Relaxed structures from a DFT study of perovskite SrTiO3; (001) film at -0.5% biaxial strain

They can include metastable forms, forms that only their symmetry keeps from distorting, and reference structures, such as a clean host or a free molecule. Many lattices were held, and may come from another functional. Learned potentials proposed many of the starting structures, and made any amorphous part.

A crystal, started in the perovskite structure (SrTiO3), relaxed in r2SCAN+rVV10 while clamped as a (001) film:
{"group": "I4cm", "cell": {"a": 5.484, "c": 7.84}, "sites": [["O", "4a", 0, 0, 0], ["O", "8c", 0.23, 0.27, 0.2502], ["Sr", "4b", 0, 0.5, 0.0048], ["Ti", "4a", 0, 0, 0.2571]]}

A crystal, started in the perovskite structure (SrTiO3), relaxed in LDA while clamped as a (001) film:
{"group": "I4/mcm", "cell": {"a": 5.423, "c": 7.761}, "sites": [["O", "4a", 0, 0, 0.25], ["O", "8h", 0.2215, 0.2785, 0.5], ["Sr", "4b", 0, 0.5, 0.25], ["Ti", "4c", 0, 0, 0]]}

A crystal, started in the perovskite structure (SrTiO3), loosely relaxed in PBEsol while clamped as a (001) film:
{"group": "Cc", "cell": {"a": 9.559, "b": 5.478, "c": 5.478, "beta": 124.96}, "sites": [["O", "4a", 0.2392, 0.2539, 0.992], ["O", "4a", 0.4872, 0.0249, 0.9652], ["O", "4a", 0.491, 0.4753, 0.5186], ["Sr", "4a", 0.234, 0.25, 0.4906], ["Ti", "4a", 0.4814, 0.2497, 0.2392]]}

A crystal, started in the perovskite structure (SrTiO3), loosely relaxed in PBEsol while clamped as a (001) film:
{"group": "Cm", "cell": {"a": 7.747, "b": 7.747, "c": 5.509, "beta": 134.67}, "sites": [["O", "2a", 0.0111, 0, 0.4957], ["O", "2a", 0.4634, 0, 0.5001], ["O", "4b", 0.2371, 0.2749, 0.4979], ["O", "4b", 0.2372, 0.2489, 0.998], ["Sr", "2a", 0.4802, 0.5, 0.9874], ["Sr", "2a", 0.4802, 0, 0.9875], ["Ti", "4b", 0.4771, 0.2502, 0.4822]]}
